Relaxed crystal structures

PrEu2O3 (P-3m1), relaxed in r2SCAN:
{"group": "P-3m1", "cell": {"a": 3.56, "c": 8.779}, "sites": [["Pr", "1a", 0, 0, 0], ["Eu", "2d", "1/3", "2/3", 0.3344], ["O", "1b", 0, 0, 0.5], ["O", "2d", "1/3", "2/3", 0.8294]]}

Pr2MgPdO6 (P21/c), relaxed in r2SCAN:
{"group": "P2_1/n", "cell": {"a": 5.513, "b": 5.632, "c": 7.84, "beta": 89.88}, "sites": [["Pr", "4e", 0.988, 0.051, 0.2503], ["Mg", "2b", 0.5, 0, 0], ["Pd", "2c", 0, 0.5, 0], ["O", "4e", 0.0853, 0.479, 0.2474], ["O", "4e", 0.7106, 0.2941, 0.0456], ["O", "4e", 0.204, 0.2117, 0.9536]]}

Pb2Pr2O7 (Fd-3m), relaxed in r2SCAN:
{"group": "Fd-3m", "origin": 2, "cell": {"a": 10.948}, "sites": [["Pr", "16d", 0.5, 0.5, 0.5], ["Pb", "16c", 0, 0, 0], ["O", "48f", 0.3408, 0.125, 0.125], ["O", "8b", 0.375, 0.375, 0.375]]}

LiPr4AgO8 (Cmmm), relaxed in r2SCAN:
{"group": "Cmmm", "cell": {"a": 12.274, "b": 5.712, "c": 5.712}, "sites": [["Pr", "4g", 0.3507, 0, 0], ["Pr", "4h", 0.1491, 0, 0.5], ["Ag", "2a", 0, 0, 0], ["Li", "2c", 0.5, 0, 0.5], ["O", "8n", 0, 0.2482, 0.2481], ["O", "8m", 0.25, 0.25, 0.2503]]}

LiPr4CuO8 (Cmmm), relaxed in r2SCAN:
{"group": "Cmmm", "cell": {"a": 12.329, "b": 5.635, "c": 5.636}, "sites": [["Pr", "4g", 0.3515, 0, 0], ["Pr", "4h", 0.1478, 0, 0.5], ["Cu", "2a", 0, 0, 0], ["Li", "2c", 0.5, 0, 0.5], ["O", "8n", 0, 0.2347, 0.2345], ["O", "8m", 0.25, 0.25, 0.2511]]}

PbPr2PdO7 (Imma), relaxed in r2SCAN:
{"group": "Imma", "cell": {"a": 7.554, "b": 7.589, "c": 10.682}, "sites": [["Pr", "4b", 0, 0, 0.5], ["Pr", "4d", 0.25, 0.25, 0.75], ["Pd", "4a", 0, 0, 0], ["Pb", "4c", 0.25, 0.25, 0.25], ["O", "16j", 0.2021, 0.0301, 0.1227], ["O", "4e", 0, 0.25, 0.9239], ["O", "4e", 0, 0.25, 0.3469], ["O", "4e", 0, 0.25, 0.6256]]}

Pr2PdSnO7 (Imma), relaxed in r2SCAN:
{"group": "Imma", "cell": {"a": 7.469, "b": 7.474, "c": 10.54}, "sites": [["Pr", "4b", 0, 0, 0.5], ["Pr", "4d", 0.25, 0.25, 0.75], ["Pd", "4a", 0, 0, 0], ["Sn", "4c", 0.25, 0.25, 0.25], ["O", "16j", 0.2036, 0.04, 0.1245], ["O", "4e", 0, 0.25, 0.9205], ["O", "4e", 0, 0.25, 0.3336], ["O", "4e", 0, 0.25, 0.6249]]}

Pr2PdHfO7 (Imma), relaxed in r2SCAN:
{"group": "Imma", "cell": {"a": 7.507, "b": 7.467, "c": 10.559}, "sites": [["Pr", "4b", 0, 0, 0.5], ["Pr", "4d", 0.25, 0.25, 0.75], ["Pd", "4a", 0, 0, 0], ["Hf", "4c", 0.25, 0.25, 0.25], ["O", "16j", 0.201, 0.0397, 0.1244], ["O", "4e", 0, 0.25, 0.9205], ["O", "4e", 0, 0.25, 0.3343], ["O", "4e", 0, 0.25, 0.6254]]}

Pr2PdSnO7 (Imma), relaxed in PBEsol:
{"group": "Imma", "cell": {"a": 7.45, "b": 7.451, "c": 10.5}, "sites": [["Pr", "4b", 0, 0, 0.5], ["Pr", "4d", 0.25, 0.25, 0.75], ["Pd", "4a", 0, 0, 0], ["Sn", "4c", 0.25, 0.25, 0.25], ["O", "16j", 0.204, 0.0382, 0.1242], ["O", "4e", 0, 0.25, 0.9203], ["O", "4e", 0, 0.25, 0.3357], ["O", "4e", 0, 0.25, 0.625]]}

Pr2PdTiO7 (Imma), relaxed in PBEsol:
{"group": "Imma", "cell": {"a": 7.362, "b": 7.302, "c": 10.357}, "sites": [["Pr", "4b", 0, 0, 0.5], ["Pr", "4d", 0.25, 0.25, 0.75], ["Pd", "4a", 0, 0, 0], ["Ti", "4c", 0.25, 0.25, 0.25], ["O", "16j", 0.2037, 0.0486, 0.1259], ["O", "4e", 0, 0.25, 0.9169], ["O", "4e", 0, 0.25, 0.3212], ["O", "4e", 0, 0.25, 0.6252]]}

Pr3SmPd2Sn2O14 (C2/m), relaxed in r2SCAN:
{"group": "I2/m", "cell": {"a": 10.502, "b": 7.448, "c": 7.446, "beta": 89.96}, "sites": [["Sm", "2d", 0.5, 0, 0], ["Pr", "2b", 0, 0.5, 0], ["Pr", "4f", 0.75, 0.25, 0.25], ["Pd", "2a", 0, 0, 0], ["Pd", "2c", 0, 0, 0.5], ["Sn", "4e", 0.25, 0.25, 0.25], ["O", "8j", 0.1244, 0.2043, 0.0395], ["O", "8j", 0.1232, 0.2057, 0.4598], ["O", "4i", 0.9199, 0, 0.2502], ["O", "4i", 0.3345, 0, 0.2475], ["O", "4i", 0.6226, 0, 0.2451]]}

Pr3SmPd2Sn2O14 (Pmm2), relaxed in r2SCAN:
{"group": "Pmm2", "cell": {"a": 7.448, "b": 7.446, "c": 10.505}, "sites": [["Pd", "2g", 0, 0.2452, 0.002], ["Pd", "2e", 0.2465, 0, 0.2429], ["Sn", "2h", 0.5, 0.2469, 0.495], ["Sn", "2f", 0.2478, 0.5, 0.7523], ["Sm", "2h", 0.5, 0.2473, 0.0008], ["Pr", "2f", 0.2483, 0.5, 0.2434], ["Pr", "2g", 0, 0.2482, 0.4957], ["Pr", "2e", 0.2494, 0, 0.7522], ["O", "4i", 0.2099, 0.2062, 0.1211], ["O", "4i", 0.2892, 0.2035, 0.3685], ["O", "4i", 0.2937, 0.2938, 0.6235], ["O", "4i", 0.2066, 0.2887, 0.879], ["O", "1a", 0, 0, 0.9207], ["O", "1b", 0, 0.5, 0.0807], ["O", "1a", 0, 0, 0.3243], ["O", "1c", 0.5, 0, 0.1626], ["O", "1c", 0.5, 0, 0.5808], ["O", "1d", 0.5, 0.5, 0.4129], ["O", "1d", 0.5, 0.5, 0.8351], ["O", "1b", 0, 0.5, 0.6683], ["O", "1a", 0, 0, 0.6247], ["O", "1c", 0.5, 0, 0.879], ["O", "1d", 0.5, 0.5, 0.1171], ["O", "1b", 0, 0.5, 0.3722]]}
